Relaxed point defects in ZnHgSn2P4 (I-4)

Each is one defect in a periodic cell, named by the atoms that it adds and removes. Nearby atoms may have rearranged, and its site needn't be the most stable one. Unless it was free, the lattice is the bulk crystal's, which may come from another functional.

Zn in place of one P atom (Hg6P23Sn12Zn7, charge +3), relaxed in r2SCAN:
48
Lattice="2.8875 -8.6624 -5.7493 2.8875 8.6624 -5.7493 8.6624 -2.8875 5.7493" pbc="T T T"
Hg 5.923 -2.88 -8.595
Hg 5.643 3.043 -8.414
P 7.331 -1.404 -7.155
P 4.328 -4.34 -7.09
P 4.259 1.448 -7.128
Zn 8.693 -2.878 -5.789
Zn 2.956 -2.84 -5.794
Sn 11.415 0.001 -5.771
Sn 5.801 0.001 -5.727
Zn 2.909 2.875 -5.744
Zn 8.658 2.874 -5.715
Sn 5.791 5.763 -5.691
Sn 5.838 -5.9 -5.553
Zn 3.112 -5.965 -5.501
P 7.29 -4.218 -4.38
P 4.304 -1.514 -4.365
P 10.025 -1.523 -4.367
P 4.296 4.217 -4.359
P 12.991 -4.365 -4.285
P 7.261 1.526 -4.343
Sn 5.734 -8.531 -2.961
Hg 8.543 5.571 -3.016
Hg 8.684 -5.739 -2.861
Sn 5.811 -2.862 -2.876
Sn 11.532 -2.886 -2.889
Hg 2.943 0.03 -2.879
Hg 8.647 0.013 -2.867
Sn 5.755 2.854 -2.829
Sn 11.568 2.875 -2.798
P 7.122 -7.111 -1.409
P 4.452 -4.356 -1.36
P 10.206 -4.377 -1.39
P 1.442 -1.399 -1.369
P 7.182 -1.408 -1.362
P 10.192 1.357 -1.362
P 10.294 -10.045 -1.262
P 4.414 1.35 -1.305
P 7.153 4.353 -1.344
Zn 11.253 5.392 -0.207
Sn 8.71 -2.884 -0.016
Zn 5.819 -0.05 0.002
Sn 8.646 2.816 0.01
P 10.139 -7.136 1.283
P 7.261 -4.438 1.359
P 10.201 -1.396 1.365
P 4.387 -1.335 1.401
P 7.139 1.358 1.393
Sn 8.732 0.024 2.79

Zn in place of one P atom (Hg6P23Sn12Zn7, charge -3), relaxed in r2SCAN:
48
Lattice="2.8875 -8.6624 -5.7493 2.8875 8.6624 -5.7493 8.6624 -2.8875 5.7493" pbc="T T T"
Hg 5.822 -2.853 -8.609
P 4.259 -4.226 -7.154
P 7.353 -1.5 -7.088
P 4.267 1.517 -7.11
Sn 5.794 -0.005 -5.781
Zn 8.687 -2.895 -5.72
Sn 5.616 -5.835 -5.634
Zn 4.023 -7.416 -4.45
P 13.008 -4.282 -4.415
P 7.261 -4.236 -4.406
P 4.288 -1.489 -4.375
P 10.111 -1.509 -4.386
P 7.297 1.533 -4.422
P 4.304 4.282 -4.406
Hg 2.977 -5.748 -2.985
Sn 5.658 -8.554 -2.939
Hg 8.586 -5.767 -2.854
Sn 5.776 -2.904 -2.894
Sn 11.59 -2.869 -2.88
Hg 8.688 0.011 -2.889
Sn 5.791 2.881 -2.912
Hg 2.925 0.052 -2.823
P 10.129 -10.148 -1.448
P 7.13 -7.212 -1.358
P 4.37 -4.346 -1.375
P 10.17 -4.345 -1.395
P 7.128 -1.374 -1.398
P 1.315 -1.349 -1.395
P 10.183 1.44 -1.384
P 4.419 1.494 -1.373
P 7.156 4.373 -1.395
Zn 5.799 -5.75 -0.061
Zn 11.397 5.71 -0.115
Sn 8.704 -8.621 -0.014
Zn 11.547 -5.746 -0.025
Sn 8.651 -2.851 -0.021
Sn 2.896 -2.807 -0.011
Zn 5.706 -0.004 -0.027
Zn 11.548 0.01 -0.003
Sn 8.603 2.856 0.026
P 7.141 -4.368 1.328
P 10.128 -7.069 1.37
P 4.339 -1.325 1.397
P 10.128 -1.338 1.378
P 7.1 1.339 1.379
Sn 8.653 -5.725 2.822
Hg 5.724 -2.858 2.816
Sn 8.643 0.04 2.885

Zn in place of one P atom (Hg6P23Sn12Zn7, charge +2, atomic moments summing to 0.6 μB), relaxed in r2SCAN:
48
Lattice="2.8875 -8.6624 -5.7493 2.8875 8.6624 -5.7493 8.6624 -2.8875 5.7493" pbc="T T T"
Hg 5.874 -2.877 -8.674
Sn 8.601 -0.082 -8.508
Hg 5.569 3.054 -8.415
P 4.242 -4.171 -7.221
P 4.273 1.405 -7.1
P 7.295 -1.591 -7.031
Sn 5.747 -5.645 -5.847
Zn 2.907 -2.842 -5.788
Zn 2.907 2.876 -5.754
Zn 8.746 -2.95 -5.71
Sn 5.812 -0.047 -5.694
Sn 11.543 -0.009 -5.737
Zn 8.69 2.851 -5.749
Zn 4.231 -7.229 -4.366
P 7.268 -4.256 -4.377
P 13.024 -4.295 -4.357
P 4.265 -1.512 -4.354
P 10.072 -1.518 -4.362
P 7.29 1.51 -4.367
P 4.315 4.234 -4.397
Hg 8.658 -5.797 -2.877
Sn 5.793 -2.87 -2.891
Sn 11.533 -2.911 -2.878
Hg 8.663 -0.01 -2.855
Hg 2.927 0.068 -2.887
Sn 5.803 2.883 -2.88
P 10.197 -10.091 -1.402
P 7.15 -7.198 -1.384
P 4.446 -4.374 -1.371
P 10.147 -4.371 -1.388
P 1.429 -1.379 -1.385
P 7.119 -1.371 -1.366
P 10.221 1.38 -1.394
P 4.392 1.452 -1.368
P 7.189 4.374 -1.387
Zn 11.289 5.545 -0.235
Sn 2.912 -2.883 0.028
Sn 8.659 -2.854 -0.019
Zn 5.741 0.025 -0.009
Sn 8.668 2.837 -0.031
P 10.194 -7.134 1.325
P 7.198 -4.405 1.351
P 10.161 -1.36 1.358
P 4.355 -1.323 1.404
P 7.155 1.374 1.351
Hg 5.792 -2.903 2.84
Sn 8.69 0.043 2.828
Sn 8.683 -5.761 2.877

Zn in place of one P atom (Hg6P23Sn12Zn7, charge -2, atomic moments summing to 0.5 μB), relaxed in r2SCAN:
48
Lattice="2.8875 -8.6624 -5.7493 2.8875 8.6624 -5.7493 8.6624 -2.8875 5.7493" pbc="T T T"
Hg 5.851 -2.838 -8.636
Hg 5.695 2.896 -8.572
P 4.303 -4.225 -7.174
P 7.372 -1.522 -7.078
P 4.25 1.433 -7.065
Zn 2.935 -2.881 -5.775
Sn 5.696 -5.805 -5.673
Zn 8.728 -2.908 -5.72
Sn 5.825 -0.051 -5.742
Zn 2.893 2.887 -5.731
Zn 4.05 -7.335 -4.437
P 13.017 -4.295 -4.419
P 7.314 -4.247 -4.398
P 10.126 -1.522 -4.367
P 7.305 1.515 -4.397
P 4.321 4.263 -4.405
P 4.303 -1.52 -4.349
Sn 5.655 -8.525 -2.869
Hg 8.619 -5.797 -2.855
Sn 5.812 -2.927 -2.896
Sn 11.581 -2.922 -2.878
Hg 8.692 -0.012 -2.873
Sn 5.801 2.878 -2.901
Hg 2.926 0.025 -2.82
P 10.138 -10.16 -1.468
P 4.42 -4.394 -1.382
P 10.182 -4.38 -1.374
P 1.335 -1.361 -1.36
P 7.141 -1.402 -1.379
P 10.205 1.407 -1.38
P 4.428 1.468 -1.373
P 7.179 4.368 -1.399
P 7.187 -7.228 -1.321
Zn 11.392 5.746 -0.082
Sn 8.735 -8.665 0.004
Zn 5.835 -5.782 -0.022
Sn 2.907 -2.852 -0.021
Sn 8.677 -2.872 -0.006
Zn 5.724 -0.019 -0.022
Sn 8.626 2.841 0.009
P 10.179 -7.101 1.375
P 7.173 -4.383 1.357
P 10.151 -1.358 1.391
P 4.296 -1.306 1.377
P 7.13 1.324 1.37
Hg 5.709 -2.842 2.782
Sn 8.68 -5.744 2.857
Sn 8.672 0.036 2.886

Zn in place of one Sn atom (Hg6P24Sn11Zn7, charge -2), relaxed in r2SCAN:
48
Lattice="2.8875 -8.6624 -5.7493 2.8875 8.6624 -5.7493 8.6624 -2.8875 5.7493" pbc="T T T"
Zn 5.772 -0.007 -11.474
Hg 5.872 -2.846 -8.552
Sn 8.619 -0.051 -8.585
Hg 5.703 2.838 -8.541
P 4.261 -4.288 -7.123
P 7.236 -1.397 -7.021
P 4.31 1.401 -7.018
Sn 5.776 -5.789 -5.751
Zn 8.626 -2.857 -5.793
Zn 5.774 0.001 -5.761
Zn 2.922 2.859 -5.792
Sn 5.777 5.759 -5.754
Zn 2.923 -2.856 -5.708
Sn 11.534 0.004 -5.737
Zn 8.625 2.848 -5.705
P 4.381 -1.461 -4.482
P 7.169 1.452 -4.478
P 4.285 -7.29 -4.353
P 7.255 -4.255 -4.379
P 10.06 -1.532 -4.37
P 4.283 4.252 -4.37
P 13.036 -4.264 -4.341
Hg 8.655 -5.766 -2.863
Sn 5.722 -2.858 -2.926
Hg 2.949 -0.088 -2.939
Hg 8.614 0.072 -2.95
Sn 5.817 2.841 -2.929
Sn 11.552 2.881 -2.872
Hg 8.653 5.766 -2.871
Sn 11.586 -2.836 -2.832
P 10.176 -10.146 -1.366
P 7.134 -7.183 -1.377
P 4.417 -4.377 -1.379
P 10.189 -4.372 -1.374
P 1.374 -1.395 -1.373
P 7.146 -1.406 -1.405
P 4.401 1.398 -1.397
P 10.172 1.393 -1.376
P 7.125 4.362 -1.373
Sn 8.658 -2.882 -0.016
Zn 5.779 -0.004 -0.023
Sn 8.672 2.902 -0.001
P 10.159 -7.146 1.377
P 7.178 -4.413 1.368
P 4.368 -1.362 1.371
P 10.153 -1.376 1.374
P 7.179 1.369 1.371
Sn 8.672 -0.006 2.872

Sn in place of one Hg atom (Hg5P24Sn13Zn6, charge +2), loosely relaxed in r2SCAN:
48
Lattice="2.8875 -8.6624 -5.7493 2.8875 8.6624 -5.7493 8.6624 -2.8875 5.7493" pbc="T T T"
Hg 5.768 -2.884 -8.626
Sn 8.694 -0.03 -8.58
P 4.252 -4.284 -7.138
P 7.294 -1.511 -7.123
P 4.27 1.489 -7.148
Sn 5.8 -5.724 -5.779
Zn 2.936 -2.879 -5.761
Zn 8.672 -2.906 -5.756
Zn 14.39 -2.89 -5.761
Sn 11.539 -0.058 -5.772
Sn 5.827 -0.013 -5.735
Zn 8.668 2.84 -5.734
Sn 5.713 5.797 -5.721
P 4.288 -7.282 -4.36
P 7.285 -4.264 -4.365
P 13.039 -4.275 -4.388
P 4.276 -1.487 -4.382
P 10.041 -1.525 -4.372
P 7.259 1.521 -4.353
P 4.273 4.247 -4.363
Sn 2.894 -5.771 -2.874
Hg 8.702 -5.78 -2.869
Sn 5.795 -2.861 -2.93
Sn 11.532 -2.925 -2.924
Hg 2.88 0.025 -2.873
Hg 8.644 -0.018 -2.859
Sn 5.762 2.884 -2.861
Hg 8.657 5.754 -2.875
Sn 11.506 2.909 -2.836
P 10.189 -10.157 -1.403
P 7.174 -7.167 -1.364
P 4.391 -4.369 -1.387
P 10.197 -4.374 -1.356
P 1.361 -1.373 -1.376
P 7.117 -1.41 -1.363
P 4.388 1.391 -1.359
P 10.16 1.385 -1.377
P 7.143 4.373 -1.379
Sn 8.665 -2.882 -0.011
Zn 5.768 0.007 0.008
Zn 11.544 0.035 0
Sn 8.645 2.878 -0.01
P 7.175 -4.412 1.349
P 10.156 -7.149 1.391
P 4.37 -1.373 1.364
P 10.164 -1.37 1.35
P 7.171 1.363 1.371
Sn 8.673 -0.001 2.846

Sn in place of one Zn atom (Hg6P24Sn13Zn5, charge +2), relaxed in r2SCAN:
48
Lattice="2.8875 -8.6624 -5.7493 2.8875 8.6624 -5.7493 8.6624 -2.8875 5.7493" pbc="T T T"
Sn 5.78 -0.001 -11.493
Hg 5.867 -2.952 -8.56
Sn 8.69 -0.045 -8.587
Hg 5.681 2.96 -8.55
P 4.245 -4.28 -7.116
P 7.295 -1.491 -7.096
P 4.251 1.482 -7.106
Sn 5.816 -5.733 -5.788
Zn 8.648 2.869 -5.759
Zn 8.659 -2.899 -5.734
Sn 5.774 0.001 -5.739
Sn 11.505 0.029 -5.716
Sn 5.81 5.74 -5.722
P 7.265 -4.252 -4.359
P 4.284 -1.522 -4.382
P 10.047 -1.521 -4.374
P 7.267 1.512 -4.377
P 4.286 4.242 -4.387
P 4.339 -7.195 -4.278
P 12.98 -4.349 -4.286
Hg 8.664 -5.765 -2.872
Sn 5.77 -2.878 -2.881
Hg 8.644 -0.005 -2.872
Hg 2.955 0.083 -2.938
Sn 5.78 2.874 -2.889
Sn 11.493 2.859 -2.923
Hg 8.605 5.686 -2.934
Sn 11.51 -2.851 -2.843
P 10.095 -10.102 -1.468
P 1.453 -1.449 -1.476
P 7.145 -7.164 -1.384
P 4.416 -4.378 -1.378
P 10.17 -4.378 -1.377
P 7.136 -1.395 -1.379
P 4.418 1.4 -1.368
P 10.178 1.386 -1.384
P 7.123 4.376 -1.372
Sn 8.622 2.848 -0.052
Zn 11.548 -5.75 -0.009
Sn 8.654 -2.88 -0.025
Zn 5.788 -0.003 -0.007
Zn 11.547 0.002 -0.01
P 7.166 -4.407 1.335
P 10.149 -1.368 1.347
P 10.151 -7.13 1.354
P 4.381 -1.36 1.365
P 7.158 1.372 1.378
Sn 8.705 0.032 2.825
